Relaxed crystal structures

CsCu2ICl2 (P21/m), relaxed in HSEsol:
{"group": "P2_1/m", "cell": {"a": 7.533, "b": 5.58, "c": 8.662, "beta": 110.39}, "sites": [["Cs", "2e", 0.1702, 0.25, 0.366], ["Cu", "4f", 0.3792, 0.5018, 0.8458], ["I", "2e", 0.6927, 0.25, 0.9225], ["Cl", "2e", 0.1164, 0.25, 0.7445], ["Cl", "2e", 0.6338, 0.25, 0.3745]]}

BaIF (P4/nmm), relaxed in HSEsol:
{"group": "P4/nmm", "origin": 2, "cell": {"a": 4.59, "c": 7.98}, "sites": [["Ba", "2c", 0.25, 0.25, 0.1686], ["F", "2a", 0.75, 0.25, 0], ["I", "2c", 0.25, 0.25, 0.6513]]}

Ba2IBrF2 (Pmma), relaxed in HSEsol:
{"group": "Pmma", "cell": {"a": 6.411, "b": 6.401, "c": 7.724}, "sites": [["Ba", "2e", 0.25, 0, 0.8243], ["Ba", "2f", 0.25, 0.5, 0.1806], ["F", "4g", 0, 0.2505, 0], ["I", "2e", 0.25, 0, 0.3581], ["Br", "2f", 0.25, 0.5, 0.6628]]}

Lu2O2IBr (Pmma), relaxed in HSEsol:
{"group": "Pmma", "cell": {"a": 5.335, "b": 5.332, "c": 9.291}, "sites": [["Lu", "2e", 0.25, 0, 0.8831], ["Lu", "2f", 0.25, 0.5, 0.1155], ["O", "4g", 0, 0.2488, 0], ["I", "2e", 0.25, 0, 0.322], ["Br", "2f", 0.25, 0.5, 0.7103]]}

Lu2O2IF (P4/nmm), relaxed in HSEsol:
{"group": "P4/nmm", "origin": 2, "cell": {"a": 3.783, "c": 14.681}, "sites": [["F", "2a", 0.75, 0.25, 0], ["Lu", "2c", 0.25, 0.25, 0.1051], ["O", "4f", 0.75, 0.25, 0.1798], ["Lu", "2c", 0.25, 0.25, 0.7464], ["I", "2c", 0.25, 0.25, 0.3814]]}

Lu2O2IBr (P4mm), relaxed in HSEsol:
{"group": "P4mm", "cell": {"a": 3.785, "c": 8.947}, "sites": [["Lu", "1a", 0, 0, 0.123], ["Lu", "1b", 0.5, 0.5, 0.8827], ["O", "2c", 0.5, 0, 0.003], ["I", "1b", 0.5, 0.5, 0.3328], ["Br", "1a", 0, 0, 0.7006]]}

CsIO2F2 (Pca21), relaxed in HSEsol:
{"group": "Pca2_1", "cell": {"a": 8.717, "b": 6.359, "c": 8.797}, "sites": [["Cs", "4a", 0.2889, 0.5315, 0.239], ["I", "4a", 0.0059, -0.0424, 0.0126], ["O", "4a", 0.1992, 0.8769, 0.9932], ["O", "4a", 0.9684, 0.8913, 0.204], ["F", "4a", 0.0686, 0.2467, 0.0711], ["F", "4a", 0.9382, 0.6686, 0.9476]]}

Lu2O2IF (Cmcm), relaxed in HSEsol:
{"group": "Cmcm", "cell": {"a": 5.157, "b": 18.026, "c": 5.182}, "sites": [["Lu", "4c", 0, 0.9363, 0.25], ["Lu", "4c", 0, 0.5598, 0.25], ["O", "8e", 0.2444, 0, 0], ["I", "4c", 0, 0.1732, 0.25], ["F", "4c", 0, 0.3876, 0.25]]}

Lu2O2IBr (P2/m), relaxed in HSEsol:
{"group": "P2/m", "cell": {"a": 6.486, "b": 3.772, "c": 10.933, "beta": 105.69}, "sites": [["Lu", "2m", 0.3937, 0, 0.1305], ["Lu", "2n", 0.892, 0.5, 0.1297], ["O", "2m", 0.7042, 0, 0.0785], ["O", "2n", 0.2027, 0.5, 0.0799], ["I", "2m", 0.1523, 0, 0.3354], ["Br", "2n", 0.6399, 0.5, 0.3061]]}

Lu2O2IBr (P21/m), relaxed in HSEsol:
{"group": "P2_1/m", "cell": {"a": 7.543, "b": 4.077, "c": 9.703, "beta": 91.61}, "sites": [["Lu", "2e", 0.8806, 0.25, 0.103], ["Lu", "2e", 0.3768, 0.25, 0.1004], ["O", "2e", 0.6251, 0.25, 0.9796], ["O", "2e", 0.1233, 0.25, 0.976], ["I", "2e", 0.6361, 0.25, 0.3369], ["Br", "2e", 0.1373, 0.25, 0.3095]]}

Lu2O2IBr (P21/m), relaxed in HSEsol:
{"group": "P2_1/m", "cell": {"a": 7.548, "b": 3.781, "c": 9.189, "beta": 91.62}, "sites": [["Lu", "2e", 0.3808, 0.75, 0.1181], ["Lu", "2e", 0.8774, 0.75, 0.1166], ["O", "2e", 0.3749, 0.25, 0.0017], ["O", "2e", 0.875, 0.25, -0.0015], ["I", "2e", 0.136, 0.25, 0.3238], ["Br", "2e", 0.6353, 0.25, 0.2936]]}
